Relaxed structures from a DFT study of the solute Mo on the (100) surface of Cu (Fm-3m); unreconstructed, with the step along [011], on the vicinal (9 -1 1) surface with terraces 11.4 Å wide, one Mo per 7.6 Å of step

They can include metastable forms, forms that only their symmetry keeps from distorting, and reference structures, such as a clean host or a free molecule. Many lattices were held, and may come from another functional.

A slab (80 Cu and 1 Mo atoms, net moment 2.6 μB), relaxed in PBEsol with the first 39 atoms held:
81
Lattice="7.5721 0 0 3.786 11.4974 0 0 0 24.2" pbc="T T F"
Cu 1.262 2.078 5.507
Cu 3.786 2.078 5.507
Cu 6.31 2.078 5.507
Cu 3.786 4.571 5.898
Cu 6.31 4.571 5.898
Cu 8.834 4.571 5.898
Cu 3.786 7.065 6.29
Cu 6.31 7.065 6.29
Cu 8.834 7.065 6.29
Cu 3.786 9.558 6.682
Cu 6.31 9.558 6.682
Cu 8.834 9.558 6.682
Cu 2.524 0.554 7.074
Cu 5.048 0.554 7.074
Cu 7.572 0.554 7.074
Cu 2.524 3.048 7.466
Cu 5.048 3.048 7.466
Cu 7.572 3.048 7.466
Cu 2.524 5.541 7.857
Cu 5.048 5.541 7.857
Cu 7.572 5.541 7.857
Cu 5.048 8.034 8.249
Cu 7.572 8.034 8.249
Cu 10.096 8.034 8.249
Cu 5.048 10.528 8.641
Cu 7.572 10.528 8.641
Cu 10.096 10.528 8.641
Cu 1.262 1.524 9.033
Cu 3.786 1.524 9.033
Cu 6.31 1.524 9.033
Cu 3.786 4.017 9.425
Cu 6.31 4.017 9.425
Cu 8.834 4.017 9.425
Cu 3.786 6.511 9.816
Cu 6.31 6.511 9.816
Cu 8.834 6.511 9.816
Cu 3.786 9.004 10.208
Cu 6.31 9.004 10.208
Cu 8.834 9.004 10.208
Cu 5.05 0 10.605
Cu 7.57 0 10.605
Cu 6.31 11.492 10.606
Cu 2.524 2.477 11.004
Cu 5.048 2.48 10.998
Cu 7.572 2.48 10.998
Cu 2.524 4.976 11.382
Cu 5.047 4.979 11.383
Cu 7.573 4.979 11.383
Cu 2.524 7.484 11.778
Cu 5.048 7.485 11.773
Cu 7.572 7.485 11.773
Cu 5.05 9.978 12.179
Cu 7.57 9.978 12.179
Cu 10.096 9.986 12.183
Cu 1.258 0.941 12.587
Cu 3.79 0.941 12.587
Cu 6.31 0.952 12.601
Cu 6.31 3.443 12.946
Cu 1.261 3.45 12.963
Cu 3.787 3.45 12.963
Cu 3.785 5.951 13.339
Cu 6.31 5.951 13.325
Cu 8.835 5.951 13.339
Cu 6.31 8.422 13.735
Cu 3.789 8.46 13.722
Cu 8.831 8.46 13.722
Cu 6.31 10.934 14.19
Cu 3.793 10.982 14.199
Cu 8.827 10.982 14.199
Cu 2.524 1.89 14.499
Cu 5.035 1.966 14.516
Cu 7.585 1.966 14.516
Cu 5.086 4.428 14.876
Cu 7.534 4.428 14.876
Mo 2.524 4.424 15.026
Cu 5.032 6.877 15.262
Cu 7.588 6.877 15.262
Cu 2.524 6.987 15.27
Cu 5.045 9.347 15.603
Cu 7.575 9.347 15.603
Cu 10.096 9.42 15.601

A slab (80 Cu and 1 Mo atoms, net moment 0.7 μB), relaxed in PBEsol with the first 39 atoms held:
81
Lattice="7.5721 0 0 3.786 11.4974 0 0 0 24.2" pbc="T T F"
Cu 1.262 2.078 5.507
Cu 3.786 2.078 5.507
Cu 6.31 2.078 5.507
Cu 3.786 4.571 5.898
Cu 6.31 4.571 5.898
Cu 8.834 4.571 5.898
Cu 3.786 7.065 6.29
Cu 6.31 7.065 6.29
Cu 8.834 7.065 6.29
Cu 3.786 9.558 6.682
Cu 6.31 9.558 6.682
Cu 8.834 9.558 6.682
Cu 2.524 0.554 7.074
Cu 5.048 0.554 7.074
Cu 7.572 0.554 7.074
Cu 2.524 3.048 7.466
Cu 5.048 3.048 7.466
Cu 7.572 3.048 7.466
Cu 2.524 5.541 7.857
Cu 5.048 5.541 7.857
Cu 7.572 5.541 7.857
Cu 5.048 8.034 8.249
Cu 7.572 8.034 8.249
Cu 10.096 8.034 8.249
Cu 5.048 10.528 8.641
Cu 7.572 10.528 8.641
Cu 10.096 10.528 8.641
Cu 1.262 1.524 9.033
Cu 3.786 1.524 9.033
Cu 6.31 1.524 9.033
Cu 3.786 4.017 9.425
Cu 6.31 4.017 9.425
Cu 8.834 4.017 9.425
Cu 3.786 6.511 9.816
Cu 6.31 6.511 9.816
Cu 8.834 6.511 9.816
Cu 3.786 9.004 10.208
Cu 6.31 9.004 10.208
Cu 8.834 9.004 10.208
Cu 0.001 0.002 10.605
Cu 2.523 0.002 10.605
Cu 5.048 0.001 10.609
Cu 2.516 2.495 10.995
Cu 5.048 2.49 11.002
Cu 7.58 2.495 10.995
Cu 2.522 4.978 11.381
Cu 5.048 4.984 11.382
Cu 7.575 4.978 11.381
Cu 2.525 7.477 11.776
Cu 5.048 7.479 11.773
Cu 7.571 7.477 11.776
Cu 5.048 9.976 12.182
Cu 7.572 9.985 12.199
Cu 10.096 9.985 12.199
Cu 1.262 0.943 12.595
Cu 3.767 0.981 12.575
Cu 6.329 0.981 12.575
Cu 1.262 3.428 12.975
Cu 3.784 3.47 12.96
Cu 6.312 3.47 12.96
Cu 3.785 5.95 13.338
Cu 6.311 5.95 13.338
Cu 8.834 5.925 13.333
Cu 3.79 8.441 13.728
Cu 6.306 8.441 13.728
Cu 8.834 8.419 13.73
Cu 3.804 10.968 14.214
Cu 6.292 10.968 14.214
Mo 8.834 11.002 14.265
Cu 2.542 1.933 14.519
Cu 7.554 1.933 14.519
Cu 5.048 2.033 14.515
Cu 2.522 4.418 14.87
Cu 7.574 4.418 14.87
Cu 5.048 4.481 14.886
Cu 2.526 6.88 15.241
Cu 7.57 6.88 15.241
Cu 5.048 6.936 15.263
Cu 7.544 9.331 15.648
Cu 10.125 9.331 15.648
Cu 5.048 9.376 15.616

A slab (80 Cu and 1 Mo atoms, net moment 2.8 μB), relaxed in PBEsol with the first 39 atoms held:
81
Lattice="7.5721 0 0 3.786 11.4974 0 0 0 24.2" pbc="T T F"
Cu 1.262 2.078 5.507
Cu 3.786 2.078 5.507
Cu 6.31 2.078 5.507
Cu 3.786 4.571 5.898
Cu 6.31 4.571 5.898
Cu 8.834 4.571 5.898
Cu 3.786 7.065 6.29
Cu 6.31 7.065 6.29
Cu 8.834 7.065 6.29
Cu 3.786 9.558 6.682
Cu 6.31 9.558 6.682
Cu 8.834 9.558 6.682
Cu 2.524 0.554 7.074
Cu 5.048 0.554 7.074
Cu 7.572 0.554 7.074
Cu 2.524 3.048 7.466
Cu 5.048 3.048 7.466
Cu 7.572 3.048 7.466
Cu 2.524 5.541 7.857
Cu 5.048 5.541 7.857
Cu 7.572 5.541 7.857
Cu 5.048 8.034 8.249
Cu 7.572 8.034 8.249
Cu 10.096 8.034 8.249
Cu 5.048 10.528 8.641
Cu 7.572 10.528 8.641
Cu 10.096 10.528 8.641
Cu 1.262 1.524 9.033
Cu 3.786 1.524 9.033
Cu 6.31 1.524 9.033
Cu 3.786 4.017 9.425
Cu 6.31 4.017 9.425
Cu 8.834 4.017 9.425
Cu 3.786 6.511 9.816
Cu 6.31 6.511 9.816
Cu 8.834 6.511 9.816
Cu 3.786 9.004 10.208
Cu 6.31 9.004 10.208
Cu 8.834 9.004 10.208
Cu 2.524 -0.001 10.608
Cu 5.049 0.001 10.61
Cu 7.571 0.001 10.61
Cu 2.524 2.49 10.996
Cu 5.051 2.484 11.006
Cu 7.569 2.484 11.006
Cu 2.524 4.974 11.383
Cu 5.052 4.978 11.382
Cu 7.568 4.978 11.382
Cu 2.524 7.474 11.769
Cu 5.051 7.478 11.767
Cu 7.57 7.478 11.767
Cu 5.048 9.985 12.185
Cu 7.572 9.985 12.185
Cu 10.096 9.984 12.189
Cu 1.262 0.958 12.585
Cu 3.786 0.958 12.585
Cu 6.31 0.951 12.6
Cu 1.258 3.45 12.962
Cu 3.79 3.45 12.962
Cu 6.31 3.462 12.969
Cu 3.795 5.938 13.329
Cu 8.826 5.938 13.329
Cu 6.31 5.959 13.357
Cu 3.786 8.442 13.71
Cu 6.31 8.441 13.709
Cu 8.834 8.442 13.71
Cu 3.788 10.983 14.221
Cu 6.31 10.99 14.186
Cu 8.832 10.983 14.221
Cu 2.524 1.947 14.495
Cu 5.046 1.959 14.504
Cu 7.574 1.959 14.504
Cu 2.524 4.407 14.858
Cu 5.049 4.449 14.872
Cu 7.571 4.449 14.872
Cu 2.524 6.856 15.228
Cu 5.033 6.941 15.271
Cu 7.587 6.941 15.271
Cu 5.086 9.396 15.602
Cu 7.534 9.396 15.602
Mo 10.096 9.332 15.751

A slab (81 Cu and 1 Mo atoms, net moment 3 μB), relaxed in PBEsol with the first 39 atoms held:
82
Lattice="7.5721 0 0 3.786 11.4974 0 0 0 24.2" pbc="T T F"
Cu 1.262 2.078 5.507
Cu 3.786 2.078 5.507
Cu 6.31 2.078 5.507
Cu 3.786 4.571 5.898
Cu 6.31 4.571 5.898
Cu 8.834 4.571 5.898
Cu 3.786 7.065 6.29
Cu 6.31 7.065 6.29
Cu 8.834 7.065 6.29
Cu 3.786 9.558 6.682
Cu 6.31 9.558 6.682
Cu 8.834 9.558 6.682
Cu 2.524 0.554 7.074
Cu 5.048 0.554 7.074
Cu 7.572 0.554 7.074
Cu 2.524 3.048 7.466
Cu 5.048 3.048 7.466
Cu 7.572 3.048 7.466
Cu 2.524 5.541 7.857
Cu 5.048 5.541 7.857
Cu 7.572 5.541 7.857
Cu 5.048 8.034 8.249
Cu 7.572 8.034 8.249
Cu 10.096 8.034 8.249
Cu 5.048 10.528 8.641
Cu 7.572 10.528 8.641
Cu 10.096 10.528 8.641
Cu 1.262 1.524 9.033
Cu 3.786 1.524 9.033
Cu 6.31 1.524 9.033
Cu 3.786 4.017 9.425
Cu 6.31 4.017 9.425
Cu 8.834 4.017 9.425
Cu 3.786 6.511 9.816
Cu 6.31 6.511 9.816
Cu 8.834 6.511 9.816
Cu 3.786 9.004 10.208
Cu 6.31 9.004 10.208
Cu 8.834 9.004 10.208
Cu 0.001 0.001 10.607
Cu 2.524 0.005 10.601
Cu 5.047 0.001 10.607
Cu 2.524 2.491 11.002
Cu 5.049 2.489 11.007
Cu 7.571 2.489 11.007
Cu 2.524 4.982 11.382
Cu 5.05 4.98 11.389
Cu 7.57 4.98 11.389
Cu 2.524 7.469 11.773
Cu 5.053 7.481 11.778
Cu 7.567 7.481 11.778
Cu 5.056 9.978 12.17
Cu 7.564 9.978 12.17
Cu 10.096 9.97 12.177
Cu 1.267 0.964 12.581
Cu 3.781 0.964 12.581
Cu 6.31 0.957 12.581
Cu 1.263 3.454 12.966
Cu 3.785 3.454 12.966
Cu 6.31 3.451 12.973
Cu 3.79 5.943 13.345
Cu 8.83 5.943 13.345
Cu 6.31 5.959 13.35
Cu 3.79 8.435 13.717
Cu 8.83 8.435 13.717
Cu 6.31 8.471 13.752
Cu 3.832 10.955 14.141
Cu 8.788 10.955 14.141
Cu 6.31 10.979 14.192
Cu 2.524 1.953 14.511
Cu 5.031 1.959 14.55
Cu 7.589 1.959 14.55
Cu 2.524 4.425 14.867
Cu 5.047 4.441 14.875
Cu 7.573 4.441 14.875
Cu 2.524 6.904 15.243
Cu 5.048 6.933 15.252
Cu 7.572 6.933 15.252
Cu 5.026 9.411 15.628
Cu 7.594 9.411 15.628
Cu 10.096 9.364 15.606
Mo 6.31 0.363 16.088

A slab (81 Cu and 1 Mo atoms, net moment 3.4 μB), relaxed in PBEsol with the first 39 atoms held:
82
Lattice="7.5721 0 0 3.786 11.4974 0 0 0 24.2" pbc="T T F"
Cu 1.262 2.078 5.507
Cu 3.786 2.078 5.507
Cu 6.31 2.078 5.507
Cu 3.786 4.571 5.898
Cu 6.31 4.571 5.898
Cu 8.834 4.571 5.898
Cu 3.786 7.065 6.29
Cu 6.31 7.065 6.29
Cu 8.834 7.065 6.29
Cu 3.786 9.558 6.682
Cu 6.31 9.558 6.682
Cu 8.834 9.558 6.682
Cu 2.524 0.554 7.074
Cu 5.048 0.554 7.074
Cu 7.572 0.554 7.074
Cu 2.524 3.048 7.466
Cu 5.048 3.048 7.466
Cu 7.572 3.048 7.466
Cu 2.524 5.541 7.857
Cu 5.048 5.541 7.857
Cu 7.572 5.541 7.857
Cu 5.048 8.034 8.249
Cu 7.572 8.034 8.249
Cu 10.096 8.034 8.249
Cu 5.048 10.528 8.641
Cu 7.572 10.528 8.641
Cu 10.096 10.528 8.641
Cu 1.262 1.524 9.033
Cu 3.786 1.524 9.033
Cu 6.31 1.524 9.033
Cu 3.786 4.017 9.425
Cu 6.31 4.017 9.425
Cu 8.834 4.017 9.425
Cu 3.786 6.511 9.816
Cu 6.31 6.511 9.816
Cu 8.834 6.511 9.816
Cu 3.786 9.004 10.208
Cu 6.31 9.004 10.208
Cu 8.834 9.004 10.208
Cu 3.786 11.494 10.604
Cu 6.31 11.494 10.604
Cu 8.834 11.491 10.599
Cu 2.524 2.48 11.009
Cu 5.048 2.483 10.998
Cu 7.572 2.48 11.009
Cu 2.524 4.975 11.388
Cu 5.048 4.981 11.377
Cu 7.572 4.975 11.388
Cu 2.524 7.48 11.775
Cu 5.048 7.485 11.77
Cu 7.572 7.48 11.775
Cu 5.048 9.977 12.184
Cu 7.572 9.981 12.183
Cu 10.096 9.981 12.183
Cu 1.262 0.942 12.587
Cu 3.793 0.944 12.583
Cu 6.303 0.944 12.583
Cu 1.262 3.45 12.972
Cu 3.79 3.454 12.958
Cu 6.306 3.454 12.958
Cu 3.79 5.949 13.329
Cu 6.306 5.949 13.329
Cu 8.834 5.947 13.335
Cu 3.787 8.443 13.723
Cu 6.309 8.443 13.723
Cu 8.834 8.448 13.721
Cu 3.784 10.962 14.201
Cu 6.312 10.962 14.201
Cu 8.834 10.976 14.202
Cu 2.561 1.914 14.509
Cu 7.535 1.914 14.509
Cu 5.048 1.952 14.508
Cu 5.048 4.436 14.878
Cu 2.558 4.46 14.904
Cu 7.538 4.46 14.904
Cu 2.527 6.913 15.247
Cu 5.048 6.897 15.245
Cu 7.569 6.913 15.247
Cu 5.048 9.352 15.6
Cu 7.574 9.362 15.598
Cu 10.094 9.362 15.598
Mo 1.262 2.915 16.4
